Relaxed structures: Pmc21 AlGaN2(010) [wurtzite (10-10)] on P42/mnm MgF2(110)

4 cells of AlGaN2(010) on 3 of MgF2(110), with [100] along [001]; the film is strained by −3.6% and −4.4% in the plane and +2.8% along its normal. The learned potential PET-MAD placed the film on the substrate, for up to three pairs of terminations. DFT then relaxed up to 6 Å on each side of the interface, with the rest of the substrate held and the rest of the film rigid, and the same atoms of each slab alone.

The interface (32 Al, 72 F, 32 Ga, 36 Mg and 64 N atoms), relaxed in r2SCAN+rVV10:
236
Lattice="3.0267 0 0 0 19.4582 0 0 0 56" pbc="T T F"
F 3.024 0.006 7.54
F 3.024 6.492 7.54
F 3.024 12.978 7.54
Mg 1.512 0.001 8.691
F 1.515 2.018 8.739
F 1.515 4.469 8.727
Mg 1.512 6.487 8.691
F 1.515 8.504 8.739
F 1.515 10.955 8.727
Mg 1.512 12.973 8.691
F 1.515 14.99 8.739
F 1.515 17.441 8.727
Mg 0.002 3.244 8.946
Mg 0.002 9.73 8.946
Mg 0.002 16.216 8.946
F 3.025 6.482 10.097
F 3.025 12.968 10.097
F 3.025 19.454 10.097
F 0 3.248 10.853
F 0 9.734 10.853
F 0 16.22 10.853
Mg 0 0 12.07
F 1.514 1.288 12.103
F 1.514 5.201 12.108
Mg 0 6.486 12.07
F 1.514 7.774 12.103
F 1.514 11.687 12.108
Mg 0 12.973 12.07
F 1.514 14.26 12.103
F 1.514 18.173 12.108
Mg 1.513 3.245 12.15
Mg 1.513 9.731 12.15
Mg 1.513 16.217 12.15
F 0 3.243 13.401
F 0 9.729 13.401
F 0 16.215 13.401
F 0 0 14.084
F 0 6.486 14.084
F 0 12.972 14.084
Mg 1.513 0 15.364
F 1.513 1.963 15.364
Mg 0 3.243 15.364
F 1.513 4.523 15.364
Mg 1.513 6.486 15.364
F 1.513 8.45 15.364
Mg 0 9.729 15.364
F 1.513 11.009 15.364
Mg 1.513 12.972 15.364
F 1.513 14.935 15.364
Mg 0 16.215 15.364
F 1.513 17.495 15.364
F 0 0 16.644
F 0 6.486 16.644
F 0 12.972 16.644
F 0 3.243 17.327
F 0 9.729 17.327
F 0 16.215 17.327
Mg 0 0 18.607
F 1.513 1.28 18.607
Mg 1.513 3.243 18.607
F 1.513 5.206 18.607
Mg 0 6.486 18.607
F 1.513 7.766 18.607
Mg 1.513 9.729 18.607
F 1.513 11.693 18.607
Mg 0 12.972 18.607
F 1.513 14.252 18.607
Mg 1.513 16.215 18.607
F 1.513 18.179 18.607
F 0 3.243 19.887
F 0 9.729 19.887
F 0 16.215 19.887
F 0 0 20.57
F 0 6.486 20.57
F 0 12.972 20.57
F 1.518 4.486 21.78
Mg 1.502 6.431 21.807
Mg 3.012 9.73 21.834
Mg 0.01 16.228 21.791
F 1.525 17.504 21.827
Mg 1.532 0.001 21.926
F 1.524 1.961 21.904
Mg 0.009 3.22 21.854
F 1.501 8.45 21.923
F 1.522 14.96 21.868
F 1.499 10.957 22.012
Mg 1.508 12.999 21.995
F 3.005 6.296 23.023
F 0.031 0.003 23.213
F 3.019 13 23.235
F 0.026 16.352 23.726
F 0.034 3.361 23.842
F 1.418 7.777 24.597
Mg 2.96 6.503 24.909
Mg 1.544 16.491 24.897
F 1.591 1.336 25.119
Mg 1.56 3.289 25.118
F 2.599 10.037 25.112
F 1.478 5.253 25.185
F 1.489 14.575 25.2
F 1.589 18.356 25.161
Mg 0.082 0.114 25.41
Mg 1.072 9.256 25.95
Mg 2.967 13.649 25.983
F 0.045 16.616 26.215
F 0.068 2.898 26.369
F 1.279 12.301 26.378
F 2.99 7.546 26.546
N 0.263 0.084 27.736
N 0.483 9.759 27.953
N 0.32 14.491 27.957
Ga 0.275 1.934 28.078
N 0.332 4.918 28.099
Ga 0.276 16.355 28.109
Ga 0.507 11.578 28.181
Ga 0.347 6.705 28.279
Al 1.782 19.009 28.699
Al 1.842 4.398 28.926
Al 1.981 9.26 28.935
Al 1.846 14.066 28.931
N 1.788 17.129 28.916
N 1.792 2.533 29.004
N 1.862 7.449 29.112
N 2.006 12.238 29.07
N 1.825 0.061 30.598
N 1.918 9.845 30.735
N 1.853 14.725 30.694
Al 1.825 1.915 30.764
N 1.853 4.94 30.766
Al 1.867 6.78 30.848
Al 1.93 11.674 30.848
Al 1.827 16.586 30.758
N 0.315 2.425 31.709
Ga 0.339 4.354 31.734
N 0.356 7.338 31.745
Ga 0.399 9.239 31.73
N 0.41 12.232 31.737
Ga 0.345 14.149 31.719
N 0.315 17.075 31.701
Ga 0.315 19.001 31.674
N 0.349 0.031 33.588
Ga 0.349 1.949 33.57
N 0.349 4.895 33.588
Ga 0.349 6.813 33.57
N 0.349 9.76 33.588
Ga 0.349 11.678 33.57
N 0.349 14.625 33.588
Ga 0.349 16.542 33.57
Al 1.863 4.369 34.526
Al 1.863 9.233 34.526
Al 1.863 14.098 34.526
Al 1.863 18.962 34.526
N 1.862 2.515 34.583
N 1.862 7.38 34.583
N 1.862 12.245 34.583
N 1.862 17.109 34.583
N 1.863 0.085 36.301
N 1.863 4.949 36.301
N 1.863 9.814 36.301
N 1.863 14.678 36.301
Al 1.862 1.937 36.359
Al 1.862 6.802 36.359
Al 1.862 11.666 36.359
Al 1.862 16.531 36.359
N 0.349 2.464 37.298
Ga 0.349 4.382 37.315
N 0.349 7.329 37.298
Ga 0.349 9.246 37.315
N 0.349 12.193 37.298
Ga 0.349 14.111 37.315
N 0.349 17.058 37.298
Ga 0.349 18.975 37.315
N 0.349 0.031 39.176
Ga 0.349 1.949 39.158
N 0.349 4.895 39.176
Ga 0.349 6.813 39.158
N 0.349 9.76 39.176
Ga 0.349 11.678 39.158
N 0.349 14.625 39.176
Ga 0.349 16.542 39.158
Al 1.863 4.369 40.114
Al 1.863 9.233 40.114
Al 1.863 14.098 40.114
Al 1.863 18.962 40.114
N 1.862 2.515 40.172
N 1.862 7.38 40.172
N 1.862 12.245 40.172
N 1.862 17.109 40.172
N 1.863 0.085 41.889
Al 1.862 1.937 41.948
N 1.863 4.949 41.889
Al 1.862 6.802 41.948
N 1.863 9.814 41.889
Al 1.862 11.666 41.948
N 1.863 14.678 41.889
Al 1.862 16.531 41.948
N 0.349 2.464 42.886
Ga 0.349 4.382 42.903
N 0.349 7.329 42.886
Ga 0.349 9.246 42.903
N 0.349 12.193 42.886
Ga 0.349 14.111 42.903
N 0.349 17.058 42.886
Ga 0.349 18.975 42.903
N 0.347 0.038 44.754
Ga 0.348 1.96 44.755
N 0.347 4.902 44.754
Ga 0.348 6.825 44.755
N 0.347 9.767 44.754
Ga 0.348 11.689 44.755
N 0.347 14.632 44.754
Ga 0.348 16.554 44.755
Al 1.861 4.361 45.656
Al 1.861 9.225 45.656
Al 1.861 14.09 45.656
Al 1.861 18.954 45.656
N 1.861 2.518 45.768
N 1.861 7.383 45.768
N 1.861 12.247 45.768
N 1.861 17.112 45.768
N 1.859 0.102 47.46
N 1.859 4.966 47.46
N 1.859 9.831 47.46
N 1.859 14.695 47.46
Al 1.862 1.94 47.607
Al 1.862 6.805 47.607
Al 1.862 11.669 47.607
Al 1.862 16.534 47.607
Ga 0.346 4.208 48.238
Ga 0.346 9.073 48.238
Ga 0.346 13.938 48.238
Ga 0.346 18.802 48.238
N 0.348 2.429 48.483
N 0.348 7.293 48.483
N 0.348 12.158 48.483
N 0.348 17.022 48.483

The strained slab of Pmc21 AlGaN2(010) [wurtzite (10-10)] alone (32 Al, 32 Ga and 64 N atoms), relaxed in r2SCAN+rVV10:
128
Lattice="3.0267 0 0 0 19.4582 0 0 0 33.6" pbc="T T F"
N 0.349 0.023 6.551
N 0.349 4.887 6.551
N 0.349 9.752 6.551
N 0.349 14.616 6.551
Ga 0.349 1.804 6.781
Ga 0.349 6.668 6.781
Ga 0.349 11.533 6.781
Ga 0.349 16.397 6.781
Al 1.863 4.393 7.422
Al 1.863 9.257 7.422
Al 1.863 14.122 7.422
Al 1.863 18.986 7.422
N 1.862 2.554 7.574
N 1.862 7.418 7.574
N 1.862 12.283 7.574
N 1.862 17.147 7.574
N 1.863 0.098 9.269
N 1.863 4.963 9.269
N 1.863 9.827 9.269
N 1.863 14.692 9.269
Al 1.863 1.94 9.375
Al 1.863 6.805 9.375
Al 1.863 11.669 9.375
Al 1.863 16.534 9.375
N 0.349 2.478 10.283
Ga 0.35 4.398 10.278
N 0.349 7.343 10.282
Ga 0.35 9.263 10.278
N 0.349 12.207 10.283
Ga 0.35 14.127 10.278
N 0.349 17.072 10.283
Ga 0.35 18.992 10.278
Ga 0.35 1.957 12.133
Ga 0.35 6.822 12.133
Ga 0.35 11.687 12.133
Ga 0.35 16.551 12.133
N 0.35 0.04 12.151
N 0.35 4.904 12.151
N 0.35 9.769 12.151
N 0.35 14.633 12.151
N 1.863 2.524 13.147
Al 1.864 4.378 13.089
N 1.863 7.389 13.147
Al 1.864 9.242 13.089
N 1.863 12.253 13.147
Al 1.864 14.107 13.089
N 1.863 17.118 13.147
Al 1.864 18.971 13.089
N 1.864 0.093 14.865
Al 1.863 1.946 14.923
N 1.864 4.958 14.865
Al 1.863 6.811 14.923
N 1.864 9.822 14.865
Al 1.863 11.675 14.923
N 1.864 14.687 14.865
Al 1.863 16.54 14.923
N 0.35 2.473 15.861
Ga 0.35 4.391 15.878
N 0.35 7.338 15.861
Ga 0.35 9.255 15.878
N 0.35 12.202 15.861
Ga 0.35 14.12 15.878
N 0.35 17.067 15.861
Ga 0.35 18.984 15.878
N 0.35 0.04 17.739
Ga 0.35 1.957 17.721
N 0.35 4.904 17.739
Ga 0.35 6.822 17.721
N 0.35 9.769 17.739
Ga 0.35 11.687 17.721
N 0.35 14.633 17.739
Ga 0.35 16.551 17.721
N 1.863 2.524 18.735
Al 1.864 4.378 18.677
N 1.863 7.389 18.735
Al 1.864 9.242 18.677
N 1.863 12.253 18.735
Al 1.864 14.107 18.677
N 1.863 17.118 18.735
Al 1.864 18.971 18.677
N 1.864 0.093 20.453
Al 1.863 1.946 20.511
N 1.864 4.958 20.453
Al 1.863 6.811 20.511
N 1.864 9.822 20.453
Al 1.863 11.675 20.511
N 1.864 14.687 20.453
Al 1.863 16.54 20.511
N 0.35 2.473 21.449
N 0.35 7.338 21.449
N 0.35 12.202 21.449
N 0.35 17.067 21.449
Ga 0.35 4.391 21.467
Ga 0.35 9.255 21.467
Ga 0.35 14.12 21.467
Ga 0.35 18.984 21.467
N 0.348 0.047 23.317
Ga 0.349 1.969 23.318
N 0.348 4.911 23.317
Ga 0.349 6.834 23.318
N 0.348 9.776 23.317
Ga 0.349 11.698 23.318
N 0.348 14.64 23.317
Ga 0.349 16.563 23.318
Al 1.862 4.37 24.219
Al 1.862 9.234 24.219
Al 1.862 14.099 24.219
Al 1.862 18.963 24.219
N 1.862 2.527 24.332
N 1.862 7.391 24.332
N 1.862 12.256 24.332
N 1.862 17.121 24.332
N 1.861 0.111 26.023
N 1.861 4.975 26.023
N 1.861 9.84 26.023
N 1.861 14.704 26.023
Al 1.863 1.949 26.17
Al 1.863 6.813 26.17
Al 1.863 11.678 26.17
Al 1.863 16.543 26.17
Ga 0.347 4.217 26.801
Ga 0.347 9.082 26.801
Ga 0.347 13.946 26.801
Ga 0.347 18.811 26.801
N 0.349 2.437 27.046
N 0.349 7.302 27.046
N 0.349 12.166 27.046
N 0.349 17.031 27.046
